Relaxed structures: Fr2WOCl5

Films of Fr2WOCl5 with (100) faces were cut to different thicknesses. Each has the bulk's composition, and bare surfaces. Indices refer to the conventional cell of the ordered crystal (I4mm). The in-plane lattice was held at the bulk's, and all atoms relaxed.

The (100) surface of Fr2WOCl5 (I4mm), 3.6 Å film, relaxed in r2SCAN:
9
Lattice="7.2482 0 0 0 10.7706 0 0 0 16.3488" pbc="T T F"
Cl 1.939 2.709 6.482
Cl 5.31 2.709 6.482
Fr 0 0.29 8.174
Cl 3.624 0.334 8.174
W 3.624 2.911 8.174
O 3.624 4.613 8.174
Fr 0 5.057 8.174
Cl 1.939 2.709 9.867
Cl 5.31 2.709 9.867

The (100) surface of Fr2WOCl5 (I4mm), 3.6 Å film, relaxed in PBEsol:
9
Lattice="7.1433 0 0 0 10.5859 0 0 0 16.3488" pbc="T T F"
Cl 1.895 2.658 6.492
Cl 5.248 2.658 6.492
Fr 0 0.301 8.174
Cl 3.572 0.317 8.174
W 3.572 2.862 8.174
O 3.572 4.573 8.174
Fr 0 4.945 8.174
Cl 1.895 2.658 9.856
Cl 5.248 2.658 9.856

The (100) surface of Fr2WOCl5 (I4mm), 3.6 Å film, relaxed in r2SCAN+rVV10:
9
Lattice="7.0928 0 0 0 10.6004 0 0 0 16.3488" pbc="T T F"
Cl 1.869 2.664 6.483
Cl 5.224 2.664 6.483
Fr 0 0.231 8.174
Cl 3.546 0.293 8.174
W 3.546 2.871 8.174
O 3.546 4.574 8.174
Fr 0 5.034 8.174
Cl 1.869 2.664 9.866
Cl 5.224 2.664 9.866

The (100) surface of Fr2WOCl5 (I4mm), 7.1 Å film, relaxed in r2SCAN:
18
Lattice="7.2482 0 0 0 10.7706 0 0 0 19.9201" pbc="T T F"
Cl 1.947 2.776 6.598
Cl 5.301 2.776 6.598
Fr 0 0.115 8.227
Cl 3.624 0.346 8.213
W 3.624 2.911 8.258
Fr 0 5.248 8.268
O 3.624 4.605 8.444
Cl 1.692 8.017 9.939
Cl 5.557 8.017 9.939
Cl 1.933 2.632 9.982
Cl 5.316 2.632 9.982
O 0 9.99 11.477
Fr 3.624 5.5 11.693
Cl 0 5.731 11.707
W 0 8.296 11.662
Fr 3.624 10.634 11.652
Cl 1.677 8.161 13.322
Cl 5.572 8.161 13.322

The (100) surface of Fr2WOCl5 (I4mm), 7.1 Å film, relaxed in PBEsol:
18
Lattice="7.1433 0 0 0 10.5859 0 0 0 19.9201" pbc="T T F"
Cl 1.905 2.725 6.637
Cl 5.238 2.725 6.637
Cl 3.572 0.325 8.233
Fr 0 0.128 8.258
W 3.572 2.863 8.288
Fr 0 5.136 8.31
O 3.572 4.567 8.476
Cl 1.679 7.872 9.921
Cl 5.464 7.872 9.921
Cl 1.893 2.579 9.999
Cl 5.251 2.579 9.999
O 0 9.86 11.444
W 0 8.156 11.632
Fr 3.572 10.429 11.61
Fr 3.572 5.421 11.662
Cl 0 5.618 11.688
Cl 1.667 8.018 13.283
Cl 5.477 8.018 13.283

The (100) surface of Fr2WOCl5 (I4mm), 7.1 Å film, relaxed in r2SCAN+rVV10:
18
Lattice="7.0928 0 0 0 10.6004 0 0 0 19.9201" pbc="T T F"
Cl 1.878 2.729 6.596
Cl 5.215 2.729 6.596
Fr 0 0.071 8.214
Cl 3.546 0.308 8.213
W 3.546 2.871 8.257
Fr 0 5.203 8.269
O 3.546 4.566 8.442
Cl 1.695 7.891 9.948
Cl 5.398 7.891 9.948
Cl 1.852 2.591 9.972
Cl 5.241 2.591 9.972
O 0 9.866 11.478
Fr 3.546 5.372 11.706
Cl 0 5.608 11.707
W 0 8.171 11.663
Fr 3.546 10.503 11.651
Cl 1.669 8.029 13.324
Cl 5.424 8.029 13.324

The (100) surface of Fr2WOCl5 (I4mm), 10.7 Å film, relaxed in r2SCAN:
27
Lattice="7.2482 0 0 0 10.7706 0 0 0 23.4915" pbc="T T F"
Cl 1.946 2.765 6.511
Cl 5.302 2.765 6.511
Fr 0 0.116 8.226
Cl 3.624 0.352 8.171
W 3.624 2.915 8.167
O 3.624 4.612 8.325
Fr 0 5.269 8.257
Cl 1.929 2.66 9.872
Cl 5.32 2.66 9.872
Cl 1.681 8.065 10.041
Cl 5.567 8.065 10.041
Fr 3.624 5.374 11.746
Cl 0 5.702 11.746
W 0 8.292 11.746
O 0 9.996 11.746
Fr 3.624 10.736 11.746
Cl 1.681 8.065 13.45
Cl 5.567 8.065 13.45
Cl 1.929 2.66 13.619
Cl 5.32 2.66 13.619
O 3.624 4.612 15.167
Fr 0 5.269 15.234
Fr 0 0.116 15.266
Cl 3.624 0.352 15.321
W 3.624 2.915 15.324
Cl 1.946 2.765 16.98
Cl 5.302 2.765 16.98

The (100) surface of Fr2WOCl5 (I4mm), 10.7 Å film, relaxed in PBEsol:
27
Lattice="7.1433 0 0 0 10.5859 0 0 0 23.4915" pbc="T T F"
Cl 1.901 2.71 6.565
Cl 5.242 2.71 6.565
Cl 3.572 0.332 8.222
W 3.572 2.867 8.211
Fr 0 0.129 8.271
Fr 0 5.157 8.316
O 3.572 4.572 8.375
Cl 1.886 2.611 9.905
Cl 5.258 2.611 9.905
Cl 1.668 7.921 10.054
Cl 5.475 7.921 10.054
Fr 3.572 5.274 11.746
Cl 0 5.589 11.746
W 0 8.153 11.746
O 0 9.865 11.746
Fr 3.572 10.559 11.746
Cl 1.668 7.921 13.438
Cl 5.475 7.921 13.438
Cl 1.886 2.611 13.587
Cl 5.258 2.611 13.587
O 3.572 4.572 15.117
Fr 0 0.129 15.22
Fr 0 5.157 15.175
Cl 3.572 0.332 15.269
W 3.572 2.867 15.281
Cl 1.901 2.71 16.927
Cl 5.242 2.71 16.927

The (100) surface of Fr2WOCl5 (I4mm), 10.7 Å film, relaxed in r2SCAN+rVV10:
27
Lattice="7.0928 0 0 0 10.6004 0 0 0 23.4915" pbc="T T F"
Cl 1.876 2.723 6.552
Cl 5.217 2.723 6.552
Fr 0 0.08 8.246
Cl 3.546 0.313 8.2
W 3.546 2.874 8.211
Fr 0 5.22 8.279
O 3.546 4.572 8.372
Cl 1.852 2.612 9.909
Cl 5.241 2.612 9.909
Cl 1.681 7.937 10.046
Cl 5.412 7.937 10.046
Fr 3.546 5.275 11.746
Cl 0 5.585 11.746
W 0 8.168 11.746
O 0 9.874 11.746
Fr 3.546 10.576 11.746
Cl 1.681 7.937 13.446
Cl 5.412 7.937 13.446
Cl 1.852 2.612 13.582
Cl 5.241 2.612 13.582
O 3.546 4.572 15.12
Fr 0 0.08 15.246
Fr 0 5.22 15.212
Cl 3.546 0.313 15.291
W 3.546 2.874 15.281
Cl 1.876 2.723 16.94
Cl 5.217 2.723 16.94

The (100) surface of Fr2WOCl5 (I4mm), 14.3 Å film, relaxed in r2SCAN:
36
Lattice="7.2482 0 0 0 10.7706 0 0 0 27.0628" pbc="T T F"
Cl 1.951 2.76 6.516
Cl 5.297 2.76 6.516
Fr 0 0.123 8.213
Cl 3.624 0.357 8.186
W 3.624 2.917 8.176
Fr 0 5.264 8.233
O 3.624 4.614 8.326
Cl 1.929 2.666 9.884
Cl 5.319 2.666 9.884
Cl 1.682 8.052 9.969
Cl 5.566 8.052 9.969
O 0 9.997 11.641
Fr 3.624 5.38 11.746
Cl 0 5.711 11.708
W 0 8.294 11.673
Fr 3.624 10.758 11.746
Cl 1.683 8.089 13.358
Cl 5.565 8.089 13.358
Cl 1.941 2.703 13.704
Cl 5.307 2.703 13.704
Fr 0 5.373 15.316
Fr 0 10.765 15.317
Cl 3.624 0.325 15.354
W 3.624 2.909 15.39
O 3.624 4.611 15.422
Cl 1.942 2.666 17.094
Cl 5.306 2.666 17.094
Cl 1.695 8.051 17.179
Cl 5.553 8.051 17.179
O 0 9.999 18.737
Fr 3.624 5.509 18.85
Fr 3.624 10.65 18.83
Cl 0 5.742 18.877
W 0 8.302 18.887
Cl 1.673 8.145 20.547
Cl 5.575 8.145 20.547

The (100) surface of Fr2WOCl5 (I4mm), 14.3 Å film, relaxed in r2SCAN+rVV10:
36
Lattice="7.0928 0 0 0 10.6004 0 0 0 27.0628" pbc="T T F"
Cl 1.878 2.723 6.58
Cl 5.215 2.723 6.58
Cl 3.546 0.318 8.231
W 3.546 2.876 8.242
Fr 0 0.084 8.263
Fr 0 5.22 8.281
O 3.546 4.574 8.399
Cl 1.851 2.619 9.938
Cl 5.241 2.619 9.938
Cl 1.683 7.926 10.011
Cl 5.409 7.926 10.011
Cl 0 5.588 11.737
W 0 8.166 11.711
O 0 9.87 11.678
Fr 3.546 5.283 11.77
Fr 3.546 10.596 11.765
Cl 1.682 7.956 13.393
Cl 5.411 7.956 13.393
Cl 1.865 2.656 13.67
Cl 5.228 2.656 13.67
Cl 3.546 0.288 15.326
Fr 0 5.296 15.298
Fr 0 10.583 15.292
W 3.546 2.866 15.352
O 3.546 4.57 15.384
Cl 1.863 2.625 17.051
Cl 5.23 2.625 17.051
Cl 1.695 7.919 17.124
Cl 5.398 7.919 17.124
O 0 9.874 18.664
Fr 3.546 5.384 18.8
Cl 0 5.619 18.832
W 0 8.177 18.821
Fr 3.546 10.521 18.782
Cl 1.668 8.023 20.483
Cl 5.424 8.023 20.483
